Relaxed crystal structures

Cs3IO5 (P4/nmm), relaxed in r2SCAN:
{"group": "P4/nmm", "origin": 2, "cell": {"a": 6.75, "c": 8.836}, "sites": [["Cs", "2a", 0.75, 0.25, 0], ["Cs", "2b", 0.75, 0.25, 0.5], ["Cs", "2c", 0.25, 0.25, 0.214], ["I", "2c", 0.25, 0.25, 0.7356], ["O", "2c", 0.25, 0.25, 0.531], ["O", "8j", 0.0594, 0.0594, 0.7781]]}
